Relaxed structures from a DFT study of these cases:
- the reaction O-H* + Hf(NMe2)4 → O-Hf(NMe2)3* + HNMe2 (Hf(NMe2)4 = tetrakis(dimethylamido)hafnium) at a full inhibitor layer of bis(dimethylamino)dimethylsilane (bound by SiMe2(NMe2)2 + H* → SiC4H12N* + C2H7N; 1.8 per nm²), less one molecule per cell, on amorphous Al2O3 with 7.2 OH per nm²
- tetrakis(dimethylamido)hafnium adsorbed on a full inhibitor layer of bis(dimethylamino)dimethylsilane (bound by SiMe2(NMe2)2 + H* → SiC4H12N* + C2H7N; 1.8 per nm²), less one molecule per cell, on amorphous Al2O3 with 7.2 OH per nm²
- the reaction O-[C4H12NSi]* + Hf(NMe2)4 → O-Hf(NMe2)3* + [C4H12NSi]NMe2 (Hf(NMe2)4 = tetrakis(dimethylamido)hafnium) at a full inhibitor layer of bis(dimethylamino)dimethylsilane (bound by SiMe2(NMe2)2 + H* → SiC4H12N* + C2H7N; 1.8 per nm²), less one molecule per cell, on amorphous Al2O3 with 7.2 OH per nm²
- the reaction O-[C4H12NSi]* + Hf(NMe2)4 → O-Hf(NMe2)3* + [C4H12NSi]NMe2 (Hf(NMe2)4 = tetrakis(dimethylamido)hafnium) at a full inhibitor layer of bis(dimethylamino)dimethylsilane (bound by SiMe2(NMe2)2 + H* → SiC4H12N* + C2H7N; 1.8 per nm²) on amorphous Al2O3 with 7.2 OH per nm²
- the reaction O-H* + Hf(NMe2)4 → O-Hf(NMe2)3* + HNMe2 (Hf(NMe2)4 = tetrakis(dimethylamido)hafnium) at a full inhibitor layer of bis(dimethylamino)dimethylsilane (bound by SiMe2(NMe2)2 + H* → SiC4H12N* + C2H7N; 1.8 per nm²) on amorphous Al2O3 with 7.2 OH per nm²
- tetrakis(dimethylamido)hafnium adsorbed on a full inhibitor layer of bis(dimethylamino)dimethylsilane (bound by SiMe2(NMe2)2 + H* → SiC4H12N* + C2H7N; 1.8 per nm²) on amorphous Al2O3 with 7.2 OH per nm²

They can include metastable forms and reference structures, such as a clean host or a free molecule. Learned potentials proposed many of the starting structures, and made any amorphous part.

A slab (Al36C16H60HfN6O61Si2), relaxed in r2SCAN+rVV10 with the first 52 atoms held:
182
Lattice="10.3634 0 0 -0.0736 10.699 0 0 0 32.5" pbc="T T F"
H 0.559 4.656 6
H 9.607 0.713 6.199
H 5.632 10.403 6.731
O 0.467 5.129 6.829
O 9.748 10.666 6.761
H 9.216 6.821 7.071
O 5.081 10.394 7.52
H 5.85 3.325 7.611
H 1.074 0.032 7.696
O 8.667 6.339 7.703
O 9.895 2.857 7.856
O 7.309 9.059 7.923
O 7.394 1.112 8.008
O 5.21 2.731 8.013
O 2.407 3.369 8.13
Al 9.449 4.684 8.081
Al 1.776 5.05 8.104
O 2.843 6.349 8.106
Al 8.641 10.293 8.097
O 1.708 0.529 8.281
Al 1.059 2.227 8.485
Al 5.694 1.061 8.626
O 7.882 4.029 8.639
O 9.609 8.793 8.656
Al 8.473 2.212 8.85
Al 5.698 9.097 8.78
Al 8.071 7.672 8.858
O 3.776 9.044 9.201
Al 3.864 3.176 9.336
O 0.419 4.942 9.326
O 9.387 0.712 9.424
Al 3.141 7.388 9.432
O 4.031 1.361 9.509
O 6.329 7.542 9.528
Al 2.936 10.63 9.5
O 5.972 10.427 9.972
Al 6.879 4.149 10.114
O 0.801 2.328 10.245
O 5.134 4.168 10.174
Al 10.305 8.272 10.16
O 1.593 7.613 10.329
O 9.011 7.104 10.36
O 7.605 2.534 10.503
O 2.728 4.054 10.619
Al 0.226 0.58 10.739
O 4.096 6.629 10.674
Al 0.954 4.024 10.781
O 1.936 10.629 10.955
O 7.274 5.504 11.122
Al 5.875 6.843 11.183
O 9.971 9.604 11.252
Al 4.009 4.947 11.604
Al 5.88 10.119 11.643
Al 8.891 5.935 11.702
O 10.054 4.547 11.95
Al 8.01 1.813 12.088
Al 1.991 7.264 12.084
O 9.739 1.327 12.209
O 6.365 8.452 12.204
O 4.384 10.533 12.508
O 6.882 0.548 12.58
O 2.475 5.643 12.568
O 5.236 5.969 12.617
O 0.272 7.417 12.661
Al 2.548 10.395 12.689
O 4.51 3.565 12.764
Al 10.098 9.118 12.894
O 2.724 8.536 13.07
O 7.625 3.116 13.178
O 2.311 1.422 13.332
O 8.614 5.92 13.512
O 0.872 10.229 13.534
Al 0.393 1.208 13.708
Al 3.494 2.587 13.83
Al 6.008 3.339 13.775
Al 9.677 4.361 13.806
Al 7.067 8.522 13.888
O 8.816 8.6 13.942
Al 5.354 0.234 14.045
O 0.314 2.92 14.316
Al 2.273 5.351 14.314
Al 5.132 6.153 14.319
O 5.072 1.913 14.496
O 0.551 5.513 14.537
Al 9.96 7.042 14.458
H 1.248 3.248 14.644
O 2.639 3.737 14.812
O 6.491 7.153 14.812
O 6.632 10.014 14.812
O 9.398 0.936 14.931
O 6.045 4.722 14.902
O 3.492 6.571 14.859
Al 2.836 8.328 14.943
O 3.905 9.957 14.922
Al 7.641 5.621 15.092
O 0.968 8.063 15.198
O 8.653 4.125 15.334
Al 8.053 10.674 15.693
Al 9.152 2.509 15.88
O 8.853 6.732 15.944
H 3.934 10.047 15.889
H 0.753 8.363 16.109
H 8.544 7.586 16.32
O 7.648 1.543 16.519
O 3.067 8.49 16.71
O 8.509 9.389 16.76
H 4.607 1.282 16.953
H 1.095 5.888 17.064
H 9.403 9.366 17.129
O 10.19 2.563 17.258
H 0.47 3.272 17.313
H 4.547 3.534 17.43
H 2.774 5.463 17.446
H 5.341 5.104 17.476
H 5.288 10.547 17.688
C 5.182 0.922 17.81
C 1.904 6.031 17.787
H 1.749 10.562 17.876
Si 6.803 1.829 17.952
C 5.234 4.15 18.01
Si 2.344 7.834 17.993
N 6.521 3.505 18.169
H 7.648 5.29 18.202
N 0.801 8.7 18.172
H 0.085 10.688 18.443
C 1.009 10.11 18.54
H 4.568 1.054 18.706
H 1.58 5.597 18.736
H 9.958 7.063 18.73
C 7.506 4.372 18.79
H 8.476 3.877 18.853
H 4.767 4.37 18.984
C 10.217 8.059 19.092
H 7.972 0.069 19.194
H 8.918 1.556 19.156
H 9.294 8.643 19.153
C 7.909 1.157 19.285
H 2.24 3.411 19.343
H 4.307 7.472 19.444
C 3.404 8.086 19.505
H 3.72 9.128 19.589
H 1.359 10.217 19.579
H 0.514 3.196 19.712
H 7.197 4.675 19.802
H 1.63 1.856 19.921
C 1.531 2.944 20.045
H 0.255 7.971 20.114
H 7.56 1.397 20.29
H 2.882 7.816 20.427
H 5.521 2.53 20.51
H 5.372 10.661 20.678
H 2.368 5.329 21.046
H 9.886 10.102 21.246
H 0.634 5.117 21.333
H 9.915 1.159 21.435
N 1.767 3.336 21.422
C 5.201 2.508 21.562
C 1.631 4.754 21.631
C 5.094 0.112 21.71
H 4.654 3.439 21.751
N 4.374 1.355 21.869
C 10.145 0.226 21.951
H 4.384 9.96 21.963
H 6.112 2.529 22.182
H 5.984 0.075 22.358
N 1.145 0.236 22.429
Hf 2.479 1.776 22.498
H 1.407 8.838 22.457
H 1.777 4.995 22.686
H 9.425 0.11 22.777
C 1.423 9.714 23.124
H 2.435 9.781 23.544
H 0.737 9.505 23.959
N 2.636 2.439 24.414
H 4.693 2.849 24.444
H 0.584 2.115 24.741
C 3.825 2.883 25.107
C 1.472 2.462 25.278
H 3.719 3.915 25.474
H 1.263 3.476 25.648
H 4.046 2.252 25.981
H 1.603 1.814 26.158

A slab (Al36C16H60HfN6O61Si2), relaxed in r2SCAN+rVV10 with the first 52 atoms held:
182
Lattice="10.3634 0 0 -0.0736 10.699 0 0 0 32.5" pbc="T T F"
H 0.559 4.656 6
H 9.607 0.713 6.199
H 5.632 10.403 6.731
O 0.467 5.129 6.829
O 9.748 10.666 6.761
H 9.216 6.821 7.071
O 5.081 10.394 7.52
H 5.85 3.325 7.611
H 1.074 0.032 7.696
O 8.667 6.339 7.703
O 9.895 2.857 7.856
O 7.309 9.059 7.923
O 7.394 1.112 8.008
O 5.21 2.731 8.013
O 2.407 3.369 8.13
Al 9.449 4.684 8.081
Al 1.776 5.05 8.104
O 2.843 6.349 8.106
Al 8.641 10.293 8.097
O 1.708 0.529 8.281
Al 1.059 2.227 8.485
Al 5.694 1.061 8.626
O 7.882 4.029 8.639
O 9.609 8.793 8.656
Al 8.473 2.212 8.85
Al 5.698 9.097 8.78
Al 8.071 7.672 8.858
O 3.776 9.044 9.201
Al 3.864 3.176 9.336
O 0.419 4.942 9.326
O 9.387 0.712 9.424
Al 3.141 7.388 9.432
O 4.031 1.361 9.509
O 6.329 7.542 9.528
Al 2.936 10.63 9.5
O 5.972 10.427 9.972
Al 6.879 4.149 10.114
O 0.801 2.328 10.245
O 5.134 4.168 10.174
Al 10.305 8.272 10.16
O 1.593 7.613 10.329
O 9.011 7.104 10.36
O 7.605 2.534 10.503
O 2.728 4.054 10.619
Al 0.226 0.58 10.739
O 4.096 6.629 10.674
Al 0.954 4.024 10.781
O 1.936 10.629 10.955
O 7.274 5.504 11.122
Al 5.875 6.843 11.183
O 9.971 9.604 11.252
Al 4.009 4.947 11.604
Al 5.879 10.12 11.644
Al 8.892 5.935 11.702
O 10.052 4.543 11.948
Al 8.012 1.812 12.086
Al 1.99 7.262 12.082
O 9.741 1.325 12.214
O 6.364 8.454 12.206
O 4.383 10.533 12.516
O 6.883 0.55 12.578
O 2.476 5.642 12.567
O 5.234 5.971 12.615
O 0.267 7.41 12.651
Al 2.547 10.392 12.687
O 4.514 3.56 12.765
Al 10.099 9.114 12.893
O 2.72 8.534 13.07
O 7.633 3.116 13.18
O 2.316 1.416 13.342
O 8.609 5.914 13.513
O 0.871 10.227 13.532
Al 0.396 1.206 13.713
Al 3.498 2.586 13.835
Al 6.013 3.335 13.776
Al 9.667 4.351 13.804
Al 7.067 8.525 13.891
O 8.816 8.595 13.936
Al 5.355 0.229 14.052
O 0.315 2.918 14.32
Al 2.269 5.35 14.313
Al 5.133 6.157 14.316
Al 9.953 7.033 14.447
O 5.075 1.909 14.505
O 0.547 5.507 14.53
H 1.251 3.25 14.642
O 2.637 3.737 14.81
O 6.49 7.156 14.815
O 6.644 10.023 14.813
O 9.413 0.936 14.95
O 6.048 4.724 14.89
O 3.49 6.57 14.861
Al 2.827 8.323 14.946
O 3.93 9.922 14.934
Al 7.641 5.619 15.102
O 0.956 8.06 15.18
O 8.651 4.119 15.339
Al 8.061 10.677 15.704
Al 9.173 2.512 15.896
O 8.859 6.733 15.94
H 3.978 9.991 15.902
H 0.731 8.372 16.082
H 8.546 7.585 16.315
O 7.673 1.544 16.544
O 3.014 8.49 16.719
O 8.501 9.38 16.761
H 4.742 4.601 16.949
H 4.601 0.944 17.036
H 0.954 5.912 17.106
H 9.396 9.336 17.126
O 10.199 2.604 17.283
H 0.466 3.325 17.331
H 2.644 5.465 17.402
H 4.159 3.033 17.496
H 6.944 5.353 17.516
H 5.563 10.331 17.648
C 5.293 0.656 17.831
C 4.807 3.867 17.761
C 1.8 6.042 17.788
Si 6.738 1.825 17.919
H 1.677 10.573 17.86
N 6.177 3.441 17.955
Si 2.273 7.839 17.994
N 0.735 8.713 18.173
H 8.095 4.252 18.296
C 7.046 4.551 18.269
H 0.076 0.004 18.392
C 0.927 10.13 18.519
H 4.406 4.331 18.671
H 9.869 7.087 18.717
H 4.735 0.648 18.77
H 1.521 5.609 18.753
C 10.141 8.076 19.087
H 9.226 8.672 19.149
H 2.695 1.808 19.228
H 2.087 3.471 19.228
H 6.787 5.018 19.231
H 8.764 2.034 19.322
H 8.114 0.398 19.369
C 7.838 1.457 19.37
H 4.288 7.505 19.358
C 3.345 8.04 19.507
H 1.254 10.266 19.56
H 1.031 2.144 19.712
H 3.589 9.088 19.695
C 2.061 2.519 19.779
H 0.173 7.973 20.109
H 7.336 1.676 20.316
H 10.215 4.358 20.357
H 2.874 7.634 20.406
H 4.553 2.526 20.748
H 8.49 4.228 20.73
H 3.942 4.18 20.877
N 2.481 2.675 21.157
C 9.482 4.413 21.166
C 3.831 3.164 21.286
H 9.478 5.447 21.55
H 9.327 9.755 21.522
H 1.411 9.283 21.629
N 9.785 3.454 22.201
H 4.124 3.192 22.337
N 0.498 0.275 22.446
H 8.775 0.464 22.388
C 9.468 10.386 22.413
Hf 1.029 2.243 22.509
C 1.465 9.969 22.487
H 2.458 10.433 22.467
H 7.791 3.175 22.862
C 8.784 3.454 23.248
H 9.283 9.75 23.292
H 1.405 9.354 23.399
H 8.686 4.441 23.727
H 1.7 4.657 23.926
H 9.042 2.736 24.036
N 1.825 2.599 24.344
C 2.024 3.983 24.727
H 3.083 4.2 24.933
H 2.046 0.652 25.08
C 2.221 1.684 25.388
H 3.288 1.788 25.635
H 1.453 4.247 25.63
H 1.657 1.857 26.317

A slab (Al36C16H60HfN6O61Si2), relaxed in r2SCAN+rVV10 with the first 52 atoms held:
182
Lattice="10.3634 0 0 -0.0736 10.699 0 0 0 32.5" pbc="T T F"
H 0.559 4.656 6
H 9.607 0.713 6.199
H 5.632 10.403 6.731
O 0.467 5.129 6.829
O 9.748 10.666 6.761
H 9.216 6.821 7.071
O 5.081 10.394 7.52
H 5.85 3.325 7.611
H 1.074 0.032 7.696
O 8.667 6.339 7.703
O 9.895 2.857 7.856
O 7.309 9.059 7.923
O 7.394 1.112 8.008
O 5.21 2.731 8.013
O 2.407 3.369 8.13
Al 9.449 4.684 8.081
Al 1.776 5.05 8.104
O 2.843 6.349 8.106
Al 8.641 10.293 8.097
O 1.708 0.529 8.281
Al 1.059 2.227 8.485
Al 5.694 1.061 8.626
O 7.882 4.029 8.639
O 9.609 8.793 8.656
Al 8.473 2.212 8.85
Al 5.698 9.097 8.78
Al 8.071 7.672 8.858
O 3.776 9.044 9.201
Al 3.864 3.176 9.336
O 0.419 4.942 9.326
O 9.387 0.712 9.424
Al 3.141 7.388 9.432
O 4.031 1.361 9.509
O 6.329 7.542 9.528
Al 2.936 10.63 9.5
O 5.972 10.427 9.972
Al 6.879 4.149 10.114
O 0.801 2.328 10.245
O 5.134 4.168 10.174
Al 10.305 8.272 10.16
O 1.593 7.613 10.329
O 9.011 7.104 10.36
O 7.605 2.534 10.503
O 2.728 4.054 10.619
Al 0.226 0.58 10.739
O 4.096 6.629 10.674
Al 0.954 4.024 10.781
O 1.936 10.629 10.955
O 7.274 5.504 11.122
Al 5.875 6.843 11.183
O 9.971 9.604 11.252
Al 4.009 4.947 11.604
Al 5.88 10.118 11.642
Al 8.891 5.934 11.7
O 10.055 4.549 11.951
Al 8.01 1.812 12.088
Al 1.993 7.265 12.085
O 9.738 1.325 12.21
O 6.367 8.453 12.204
O 4.384 10.534 12.507
O 6.882 0.547 12.582
O 2.476 5.644 12.568
O 5.237 5.969 12.617
O 0.275 7.42 12.664
Al 2.549 10.396 12.689
O 4.51 3.564 12.761
Al 10.098 9.121 12.894
O 2.727 8.536 13.07
O 7.623 3.115 13.178
O 2.312 1.424 13.33
O 8.615 5.922 13.511
O 0.871 10.23 13.535
Al 0.394 1.21 13.709
Al 3.495 2.588 13.829
Al 6.007 3.34 13.773
Al 9.682 4.364 13.807
Al 7.068 8.522 13.888
O 8.818 8.604 13.945
Al 5.355 0.236 14.043
O 0.317 2.922 14.312
Al 2.275 5.352 14.315
Al 5.133 6.152 14.319
O 5.073 1.914 14.495
O 0.553 5.515 14.539
Al 9.963 7.045 14.46
H 1.249 3.248 14.641
O 2.644 3.74 14.811
O 6.492 7.153 14.811
O 6.631 10.014 14.813
O 9.394 0.94 14.931
O 6.045 4.721 14.901
O 3.494 6.572 14.858
Al 2.84 8.33 14.943
O 3.904 9.962 14.92
Al 7.641 5.622 15.09
O 0.972 8.064 15.204
O 8.651 4.125 15.333
Al 8.055 10.67 15.692
Al 9.14 2.508 15.883
O 8.853 6.732 15.944
H 3.93 10.054 15.886
H 0.759 8.36 16.116
H 8.546 7.587 16.321
O 7.645 1.537 16.524
O 3.081 8.489 16.71
O 8.513 9.385 16.76
H 4.597 1.338 16.957
H 1.118 5.884 17.052
H 9.405 9.366 17.132
O 10.181 2.566 17.259
H 0.442 3.292 17.317
H 4.617 3.603 17.424
H 2.797 5.46 17.437
H 5.463 5.146 17.491
H 5.254 10.58 17.671
C 5.168 0.957 17.808
C 1.925 6.024 17.779
H 1.756 10.556 17.882
Si 6.809 1.826 17.961
C 5.313 4.194 18.02
Si 2.362 7.829 17.991
N 6.574 3.505 18.205
N 0.815 8.69 18.174
H 7.776 5.24 18.273
C 1.018 10.1 18.547
H 0.092 10.675 18.453
H 4.56 1.086 18.709
H 1.599 5.584 18.725
H 9.967 7.052 18.712
C 7.57 4.333 18.861
H 8.513 3.797 18.965
H 4.835 4.429 18.984
C 10.23 8.041 19.088
H 7.939 0.022 19.178
H 8.908 1.495 19.18
H 9.31 8.628 19.161
C 7.892 1.109 19.291
H 2.362 3.502 19.431
H 4.344 7.487 19.417
C 3.426 8.075 19.502
H 0.676 2.948 19.575
H 3.716 9.123 19.611
H 1.37 10.207 19.585
H 2.003 1.84 19.906
H 7.232 4.654 19.858
C 1.675 2.882 20.029
H 0.27 7.935 20.108
H 7.537 1.335 20.298
H 2.92 7.768 20.422
H 5.489 2.533 20.519
H 5.412 0.016 20.746
H 0.226 4.791 21.22
H 1.907 5.346 21.156
H 10.001 9.937 21.332
N 1.665 3.261 21.43
H 9.926 0.997 21.462
C 5.155 2.564 21.567
C 1.232 4.618 21.638
H 4.589 3.494 21.695
C 5.062 0.174 21.777
N 4.341 1.417 21.921
C 10.19 0.093 22.014
H 4.353 10.023 22.038
H 6.059 2.635 22.195
H 5.954 0.14 22.425
N 1.172 0.196 22.531
Hf 2.437 1.786 22.579
H 1.578 8.827 22.596
H 1.199 4.847 22.705
H 9.379 10.66 22.824
C 1.514 9.711 23.251
H 2.508 9.854 23.697
H 0.824 9.465 24.072
H 4.393 3.394 24.26
N 2.5 2.509 24.478
H 0.641 1.719 25.047
C 3.612 3.263 25.014
H 3.299 4.263 25.35
C 1.461 2.309 25.465
H 1.043 3.266 25.814
H 4.07 2.758 25.879
H 1.84 1.779 26.353

A slab (Al36C8H36N2O61Si2), relaxed in r2SCAN+rVV10 with the first 52 atoms held:
145
Lattice="10.3634 0 0 -0.0736 10.699 0 0 0 27.5" pbc="T T F"
H 0.559 4.656 6
H 9.607 0.713 6.199
H 5.632 10.403 6.731
O 0.467 5.129 6.829
O 9.748 10.666 6.761
H 9.216 6.821 7.071
O 5.081 10.394 7.52
H 5.85 3.325 7.611
H 1.074 0.032 7.696
O 8.667 6.339 7.703
O 9.895 2.857 7.856
O 7.309 9.059 7.923
O 7.394 1.112 8.008
O 5.21 2.731 8.013
O 2.407 3.369 8.13
Al 9.449 4.684 8.081
Al 1.776 5.05 8.104
O 2.843 6.349 8.106
Al 8.641 10.293 8.097
O 1.708 0.529 8.281
Al 1.059 2.227 8.485
Al 5.694 1.061 8.626
O 7.882 4.029 8.639
O 9.609 8.793 8.656
Al 8.473 2.212 8.85
Al 5.698 9.097 8.78
Al 8.071 7.672 8.858
O 3.776 9.044 9.201
Al 3.864 3.176 9.336
O 0.419 4.942 9.326
O 9.387 0.712 9.424
Al 3.141 7.388 9.432
O 4.031 1.361 9.509
O 6.329 7.542 9.528
Al 2.936 10.63 9.5
O 5.972 10.427 9.972
Al 6.879 4.149 10.114
O 0.801 2.328 10.245
O 5.134 4.168 10.174
Al 10.305 8.272 10.16
O 1.593 7.613 10.329
O 9.011 7.104 10.36
O 7.605 2.534 10.503
O 2.728 4.054 10.619
Al 0.226 0.58 10.739
O 4.096 6.629 10.674
Al 0.954 4.024 10.781
O 1.936 10.629 10.955
O 7.274 5.504 11.122
Al 5.875 6.843 11.183
O 9.971 9.604 11.252
Al 4.009 4.947 11.604
Al 5.879 10.117 11.642
Al 8.892 5.934 11.702
O 10.056 4.546 11.952
Al 8.009 1.812 12.088
Al 1.992 7.264 12.083
O 9.739 1.325 12.213
O 6.365 8.453 12.206
O 4.383 10.533 12.506
O 6.881 0.547 12.581
O 2.476 5.643 12.569
O 5.236 5.97 12.617
O 0.273 7.415 12.66
Al 2.548 10.395 12.689
O 4.509 3.566 12.764
Al 10.1 9.117 12.894
O 2.724 8.535 13.069
O 7.623 3.114 13.178
O 2.311 1.422 13.334
O 8.616 5.919 13.511
O 0.872 10.229 13.535
Al 0.394 1.208 13.712
Al 3.494 2.588 13.829
Al 6.008 3.34 13.775
Al 9.681 4.362 13.81
Al 7.069 8.524 13.89
O 8.818 8.599 13.941
Al 5.358 0.236 14.041
O 0.317 2.921 14.323
Al 2.274 5.351 14.315
Al 5.133 6.155 14.318
O 5.073 1.914 14.496
O 0.553 5.514 14.539
Al 9.959 7.041 14.456
H 1.253 3.249 14.648
O 2.64 3.738 14.813
O 6.492 7.155 14.812
O 6.636 10.018 14.813
O 9.406 0.938 14.944
O 6.047 4.724 14.9
O 3.493 6.571 14.861
Al 2.835 8.328 14.942
O 3.912 9.951 14.918
Al 7.642 5.621 15.093
O 0.966 8.065 15.194
O 8.655 4.125 15.335
Al 8.055 10.677 15.7
Al 9.157 2.513 15.889
O 8.855 6.733 15.942
H 3.942 10.04 15.885
H 0.747 8.379 16.097
H 8.543 7.588 16.316
O 7.651 1.544 16.527
O 3.058 8.496 16.707
O 8.505 9.384 16.76
H 4.563 1.249 16.926
H 9.398 9.356 17.129
H 0.998 5.947 17.179
O 10.17 2.58 17.285
H 0.429 3.305 17.364
H 4.425 3.469 17.43
H 5.181 5.055 17.372
H 2.696 5.517 17.44
H 5.307 10.527 17.619
H 1.768 10.613 17.703
C 5.164 0.892 17.765
C 1.854 6.085 17.846
Si 6.754 1.846 17.922
C 5.12 4.125 17.954
H 7.497 5.338 18.003
Si 2.327 7.889 18.009
N 6.428 3.518 18.085
N 0.806 8.794 18.169
H 0.18 0.108 18.256
C 1.024 10.231 18.405
C 7.415 4.434 18.626
H 4.561 0.979 18.673
H 8.403 3.972 18.654
H 1.601 5.646 18.815
H 4.689 4.38 18.933
H 9.973 7.218 18.896
H 7.916 0.137 19.238
C 10.235 8.244 19.158
H 9.312 8.829 19.176
C 7.791 1.22 19.329
H 8.786 1.669 19.307
H 4.314 7.523 19.409
H 1.376 10.432 19.428
C 3.414 8.138 19.502
H 7.15 4.767 19.64
H 3.738 9.177 19.588
H 0.286 8.255 20.178
H 7.329 1.43 20.296
H 2.917 7.857 20.434

A slab (Al36C16H60HfN6O61Si2), relaxed in r2SCAN+rVV10 with the first 52 atoms held:
182
Lattice="10.3634 0 0 -0.0736 10.699 0 0 0 32.5" pbc="T T F"
H 0.559 4.656 6
H 9.607 0.713 6.199
H 5.632 10.403 6.731
O 0.467 5.129 6.829
O 9.748 10.666 6.761
H 9.216 6.821 7.071
O 5.081 10.394 7.52
H 5.85 3.325 7.611
H 1.074 0.032 7.696
O 8.667 6.339 7.703
O 9.895 2.857 7.856
O 7.309 9.059 7.923
O 7.394 1.112 8.008
O 5.21 2.731 8.013
O 2.407 3.369 8.13
Al 9.449 4.684 8.081
Al 1.776 5.05 8.104
O 2.843 6.349 8.106
Al 8.641 10.293 8.097
O 1.708 0.529 8.281
Al 1.059 2.227 8.485
Al 5.694 1.061 8.626
O 7.882 4.029 8.639
O 9.609 8.793 8.656
Al 8.473 2.212 8.85
Al 5.698 9.097 8.78
Al 8.071 7.672 8.858
O 3.776 9.044 9.201
Al 3.864 3.176 9.336
O 0.419 4.942 9.326
O 9.387 0.712 9.424
Al 3.141 7.388 9.432
O 4.031 1.361 9.509
O 6.329 7.542 9.528
Al 2.936 10.63 9.5
O 5.972 10.427 9.972
Al 6.879 4.149 10.114
O 0.801 2.328 10.245
O 5.134 4.168 10.174
Al 10.305 8.272 10.16
O 1.593 7.613 10.329
O 9.011 7.104 10.36
O 7.605 2.534 10.503
O 2.728 4.054 10.619
Al 0.226 0.58 10.739
O 4.096 6.629 10.674
Al 0.954 4.024 10.781
O 1.936 10.629 10.955
O 7.274 5.504 11.122
Al 5.875 6.843 11.183
O 9.971 9.604 11.252
Al 4.009 4.947 11.604
Al 5.884 10.122 11.639
Al 8.898 5.925 11.701
O 10.048 4.544 11.938
Al 8.018 1.821 12.085
Al 1.987 7.262 12.079
O 9.731 1.308 12.231
O 6.376 8.455 12.195
O 4.395 10.534 12.505
O 6.879 0.564 12.579
O 2.483 5.648 12.573
O 5.239 5.964 12.611
O 0.259 7.403 12.645
O 4.538 3.551 12.74
Al 2.556 10.407 12.691
Al 10.119 9.116 12.896
O 2.699 8.552 13.057
O 7.657 3.143 13.166
O 2.357 1.405 13.366
O 8.613 5.892 13.52
O 0.855 10.254 13.562
Al 0.383 1.236 13.745
Al 3.534 2.587 13.827
Al 6.031 3.349 13.75
Al 9.655 4.307 13.818
Al 7.083 8.516 13.87
Al 5.395 0.237 14.034
O 8.831 8.616 13.953
O 0.407 2.958 14.191
Al 2.276 5.361 14.322
Al 5.137 6.158 14.306
Al 9.958 7.01 14.437
O 5.117 1.918 14.499
H 1.309 3.278 14.533
O 0.549 5.495 14.532
O 2.722 3.766 14.814
O 3.503 6.603 14.845
O 6.504 7.15 14.789
O 6.693 10.016 14.792
O 6.044 4.723 14.895
Al 2.835 8.344 14.933
O 3.974 9.914 14.9
O 9.43 1.072 15.067
Al 7.646 5.608 15.1
O 0.958 8.057 15.143
O 8.632 4.072 15.371
Al 8.131 10.637 15.676
O 8.864 6.713 15.922
H 4.007 9.986 15.871
H 0.696 8.503 15.96
H 2.443 1.052 16.215
Al 8.997 2.53 16.201
H 8.618 7.57 16.333
O 7.611 1.339 16.694
O 2.969 8.57 16.695
O 8.74 9.338 16.68
H 3.996 2.861 16.948
H 5.342 7.113 16.93
H 4.696 0.76 17.003
H 1.675 3.135 17.017
H 6.07 3.501 16.978
H 2.881 5.414 17.026
H 1.252 6.117 16.997
H 0.896 0.886 17.076
C 1.947 1.148 17.19
H 5.522 9.946 17.251
C 2.163 6.008 17.594
H 8.843 9.513 17.618
C 5.302 0.195 17.709
N 2.064 2.514 17.728
O 9.827 2.787 17.663
H 2.425 0.441 17.869
C 3.469 2.883 17.906
H 7.303 4.417 17.866
H 9.336 5.409 17.937
H 6.306 8.178 17.941
C 6.385 3.818 17.971
C 5.624 7.313 17.964
Si 2.891 7.674 18.047
Si 6.829 1.141 18.181
H 3.526 3.88 18.328
H 6.211 6.464 18.335
H 5.605 4.475 18.372
H 1.899 5.45 18.495
H 3.944 2.198 18.599
H 4.612 10.647 18.577
N 6.597 2.689 18.847
N 4.455 7.553 18.77
H 0.842 8.782 18.811
C 9.317 5.812 18.949
H 9.824 6.791 18.928
H 7.512 9.694 19.131
H 8.865 0.253 19.207
H 8.269 6.007 19.23
C 7.802 0.05 19.321
C 1.781 8.495 19.295
Hf 0.468 3.125 19.408
H 0.868 0.282 19.618
H 2.243 9.401 19.69
N 9.954 4.907 19.874
H 1.524 7.856 20.142
C 6.917 3.099 20.202
H 7.86 3.66 20.234
C 4.774 7.804 20.155
H 3.744 5.068 20.317
H 5.388 8.711 20.272
H 7.572 0.235 20.372
N 2.182 3.64 20.545
C 0.439 0.409 20.618
H 6.118 3.74 20.596
H 2.126 5.734 20.594
H 5.344 6.97 20.589
H 2.712 1.598 20.696
N 10.2 1.708 20.747
H 4.084 2.705 20.722
H 3.871 7.929 20.751
H 10.011 10.282 20.754
H 7.011 2.24 20.863
C 2.788 4.908 20.854
C 3.035 2.584 21.045
C 9.905 5.425 21.225
H 1.25 0.239 21.346
H 10.301 6.451 21.279
H 8.869 5.467 21.603
H 0.132 4.805 21.902
H 3.023 4.996 21.929
C 9.656 1.913 22.066
H 3.052 2.549 22.147
H 9.185 2.893 22.148
H 8.891 1.157 22.309
H 0.068 1.844 22.847
